Relaxed crystal structures

W3Ru3C (Fd-3m), relaxed in r2SCAN:
{"group": "Fd-3m", "origin": 2, "cell": {"a": 11.463}, "sites": [["W", "48f", 0.4312, 0.125, 0.125], ["Ru", "16c", 0, 0, 0], ["Ru", "32e", 0.2121, 0.2121, 0.2121], ["C", "16d", 0.5, 0.5, 0.5]]}

W3FeRu2C (Fd-3m), relaxed in r2SCAN:
{"group": "Fd-3m", "origin": 2, "cell": {"a": 11.354}, "sites": [["W", "48f", 0.4317, 0.125, 0.125], ["Fe", "16c", 0, 0, 0], ["Ru", "32e", 0.2094, 0.2094, 0.2094], ["C", "16d", 0.5, 0.5, 0.5]]}

W3Co2SiC (Fd-3m), relaxed in r2SCAN:
{"group": "Fd-3m", "origin": 2, "cell": {"a": 11.018}, "sites": [["W", "48f", 0.4284, 0.125, 0.125], ["Si", "16c", 0, 0, 0], ["Co", "32e", 0.2062, 0.2062, 0.2062], ["C", "16d", 0.5, 0.5, 0.5]]}

W3Ir2ZnC (Fd-3m), relaxed in PBEsol:
{"group": "Fd-3m", "origin": 2, "cell": {"a": 11.418}, "sites": [["W", "48f", 0.4237, 0.125, 0.125], ["Zn", "16c", 0, 0, 0], ["Ir", "32e", 0.2133, 0.2133, 0.2133], ["C", "16d", 0.5, 0.5, 0.5]]}

W3Ni2CP (Fd-3m), relaxed in r2SCAN:
{"group": "Fd-3m", "origin": 2, "cell": {"a": 10.973}, "sites": [["W", "48f", 0.433, 0.125, 0.125], ["P", "16c", 0, 0, 0], ["Ni", "32e", 0.206, 0.206, 0.206], ["C", "16d", 0.5, 0.5, 0.5]]}

W3Co3C (Fd-3m), relaxed in r2SCAN:
{"group": "Fd-3m", "origin": 2, "cell": {"a": 11.026}, "sites": [["W", "48f", 0.4244, 0.125, 0.125], ["Co", "16c", 0, 0, 0], ["Co", "32e", 0.2052, 0.2052, 0.2052], ["C", "16d", 0.5, 0.5, 0.5]]}

W3Cu2SiC (Fd-3m), relaxed in r2SCAN:
{"group": "Fd-3m", "origin": 2, "cell": {"a": 11.094}, "sites": [["W", "48f", 0.433, 0.125, 0.125], ["Si", "16c", 0, 0, 0], ["Cu", "32e", 0.206, 0.206, 0.206], ["C", "16d", 0.5, 0.5, 0.5]]}

W3Ru2SiC (Fd-3m), relaxed in r2SCAN:
{"group": "Fd-3m", "origin": 2, "cell": {"a": 11.339}, "sites": [["W", "48f", 0.4315, 0.125, 0.125], ["Si", "16c", 0, 0, 0], ["Ru", "32e", 0.2101, 0.2101, 0.2101], ["C", "16d", 0.5, 0.5, 0.5]]}

W3Os2SiC (Fd-3m), relaxed in PBEsol:
{"group": "Fd-3m", "origin": 2, "cell": {"a": 11.363}, "sites": [["W", "48f", 0.4326, 0.125, 0.125], ["Si", "16c", 0, 0, 0], ["Os", "32e", 0.2097, 0.2097, 0.2097], ["C", "16d", 0.5, 0.5, 0.5]]}

W3Rh2SiC (Fd-3m), relaxed in r2SCAN:
{"group": "Fd-3m", "origin": 2, "cell": {"a": 11.366}, "sites": [["W", "48f", 0.4415, 0.125, 0.125], ["Si", "16c", 0, 0, 0], ["Rh", "32e", 0.2087, 0.2087, 0.2087], ["C", "16d", 0.5, 0.5, 0.5]]}

W3CoGa2C (Fd-3m), relaxed in PBEsol:
{"group": "Fd-3m", "origin": 2, "cell": {"a": 11.2}, "sites": [["W", "48f", 0.4318, 0.125, 0.125], ["Co", "16c", 0, 0, 0], ["Ga", "32e", 0.21, 0.21, 0.21], ["C", "16d", 0.5, 0.5, 0.5]]}

W3NiGa2C (Fd-3m), relaxed in PBEsol:
{"group": "Fd-3m", "origin": 2, "cell": {"a": 11.219}, "sites": [["W", "48f", 0.4326, 0.125, 0.125], ["Ni", "16c", 0, 0, 0], ["Ga", "32e", 0.2106, 0.2106, 0.2106], ["C", "16d", 0.5, 0.5, 0.5]]}

W3ReGa2C (Fd-3m), relaxed in PBEsol:
{"group": "Fd-3m", "origin": 2, "cell": {"a": 11.44}, "sites": [["W", "48f", 0.4335, 0.125, 0.125], ["Re", "16c", 0, 0, 0], ["Ga", "32e", 0.214, 0.214, 0.214], ["C", "16d", 0.5, 0.5, 0.5]]}

W3NiGa2C (Fd-3m), relaxed in r2SCAN:
{"group": "Fd-3m", "origin": 2, "cell": {"a": 11.251}, "sites": [["W", "48f", 0.4319, 0.125, 0.125], ["Ni", "16c", 0, 0, 0], ["Ga", "32e", 0.2105, 0.2105, 0.2105], ["C", "16d", 0.5, 0.5, 0.5]]}
